Relaxed surfaces of BaNaP (P63/mmc)

Miller indices refer to the conventional cell with roughly a = 4.8 Å, c = 8.1 Å. A slab's termination, or an adsorbate's site, needn't be the most stable one. Unless it was free, the lattice is the bulk crystal's, which may come from another functional.

A (10-11) slab (16 Ba, 16 Na and 16 P atoms), relaxed in r2SCAN with the first 18 atoms held:
48
Lattice="9.6751 0 0 -2.4456 9.4162 0 0 0 30.8491" pbc="T T F"
P 7.814 2.029 13.23
P 6.591 6.738 13.23
Ba 4.784 3.755 13.543
Ba 3.561 8.463 13.543
P 2.976 0.773 13.857
P 1.754 5.481 13.857
Na 1.754 2.968 15.111
Na 0.531 7.676 15.111
Ba 8.399 4.694 15.425
Ba 7.176 9.402 15.425
Na 6.591 1.712 15.738
Na 5.368 6.42 15.738
P 5.368 3.907 16.992
P 4.146 8.615 16.992
Ba 3.561 0.925 17.306
Ba 2.338 5.633 17.306
P 0.531 2.651 17.619
P -0.692 7.359 17.619
Na 0.48 2.815 8.084
Na -1.008 7.252 8.172
Ba 3.729 0.944 8.298
Na 2.295 5.67 9.268
P 0.87 0.321 9.417
P -0.574 4.894 9.553
Ba 7.324 1.862 10.006
P 4.313 3.506 10.033
P 3.038 8.451 10.044
Ba 5.649 6.466 10.149
Na 4.263 1.106 11.488
Ba 1.373 3.05 11.599
Ba 0.196 7.418 11.594
Na 7.958 4.593 12.068
Na 7.026 9.339 12.06
Na 0.386 0.087 18.781
Na -1.127 4.758 18.789
Ba 6.972 1.631 19.25
Ba 5.703 6.679 19.255
Na 4.082 3.574 19.361
Ba 0.25 7.631 20.7
P 4.032 1.174 20.816
Ba 1.02 2.818 20.844
P 2.861 5.646 20.805
P 6.474 9.202 21.296
P 7.475 4.359 21.432
Na 3.604 8.426 21.581
Ba 4.616 3.736 22.551
Na 6.907 6.844 22.677
Na 7.865 1.866 22.765

A (10-11) slab (8 Ba, 8 Na and 8 P atoms), relaxed in r2SCAN with the first 9 atoms held:
24
Lattice="4.8643 0 0 2.4321 9.3644 0 0 0 30.5356" pbc="T T F"
P 4.864 8.073 13.23
Ba 2.432 5.574 13.543
P 4.864 3.075 13.857
Na 2.432 2.444 15.111
Ba 2.432 9.309 15.425
Na 4.864 6.81 15.738
P 2.432 6.178 16.992
Ba 4.864 3.679 17.306
P 2.432 1.18 17.619
Na 2.431 0.809 7.769
Ba 4.863 3.662 8.287
P 4.863 0.724 9.453
P 2.432 5.001 9.981
Ba 4.865 7.529 9.999
Na 4.864 4.511 11.509
Ba 2.432 1.93 11.63
Na 2.432 8.967 12.115
Na 4.864 0.338 18.819
Ba 4.864 7.124 19.243
P 4.864 4.072 20.571
Ba 2.432 1.927 20.839
P 2.432 8.464 21.295
Na 2.432 5.488 21.351
Na 4.864 7.967 22.707

A (10-10) slab (8 Ba, 8 Na and 8 P atoms), relaxed in r2SCAN with the first 14 atoms held:
24
Lattice="4.8643 0 0 0 8.3633 0 0 0 32.6504" pbc="T T F"
Ba 2.432 0 12.113
Ba 2.432 4.182 12.113
Na 0 2.091 13.517
P 0 6.273 13.517
P 2.432 2.091 14.921
Na 2.432 6.273 14.921
Ba 0 0 16.325
Ba 0 4.182 16.325
Na 2.432 2.091 17.729
P 2.432 6.273 17.729
P 0 2.091 19.134
Na 0 6.273 19.134
Ba 2.432 0 20.538
Ba 2.432 4.182 20.538
Ba 0 4.292 8.581
Na 2.432 0.709 8.94
P 2.432 6.072 9.394
Na 0 7.175 10.289
P 0 1.815 10.575
P 0 5.997 22.075
Na 0 2.993 22.361
P 2.432 1.89 23.256
Na 2.432 4.891 23.71
Ba 0 0.111 24.069

A (0001) slab (8 Ba, 8 Na and 8 P atoms), relaxed in r2SCAN with the first 10 atoms held:
24
Lattice="4.8643 0 0 0 8.4252 0 0 0 32.5267" pbc="T T F"
Na 2.432 1.404 14.173
P 0 2.808 14.173
Na 0 5.617 14.173
P 2.432 7.021 14.173
Ba 0 0 16.263
Ba 2.432 4.213 16.263
P 2.432 1.404 18.354
Na 0 2.808 18.354
P 0 5.617 18.354
Na 2.432 7.021 18.354
Ba 0 8.037 8.4
Na 0 3.109 9.277
P 2.432 1.195 9.787
P 0 5.694 10.381
Na 2.432 6.898 10.626
Ba 2.432 3.998 11.918
Ba 0 0.097 12.208
Ba 2.432 4.116 20.319
Ba 0 0.215 20.609
Na 0 5.74 21.9
P 2.432 6.944 22.145
P 0 3.018 22.74
Na 2.432 1.103 23.25
Ba 2.432 4.601 24.126

A (10-12) slab (10 Ba, 10 Na and 10 P atoms), relaxed in r2SCAN with the first 6 atoms held:
30
Lattice="4.8643 0 0 0 11.8714 0 0 0 28.6603" pbc="T T F"
P 0 0.433 13.836
Na 2.432 6.368 13.836
Ba 2.432 2.902 14.33
Ba 0 8.838 14.33
P 0 5.372 14.825
Na 2.432 11.307 14.825
Na 2.432 0.067 7.558
P 0 6.498 8.3
Ba 2.432 8.486 8.255
Na 2.432 5.292 8.689
Ba 0 2.862 8.76
P 0 11.515 8.844
Na 0 9.223 10.583
P 2.432 3.321 10.8
Ba 2.432 11.731 11.278
Ba 0 5.97 11.376
P 2.432 8.4 11.849
Na 0 2.479 12.029
Na 0 3.326 16.631
P 2.432 9.276 16.811
Ba 0 11.705 17.284
Ba 2.432 5.945 17.382
P 2.432 2.483 17.86
Na 0 8.453 18.077
P 0 6.161 19.817
Ba 0 2.942 19.901
Na 2.432 0.512 19.971
Ba 2.432 9.19 20.405
P 0 11.177 20.361
Na 2.432 5.738 21.102
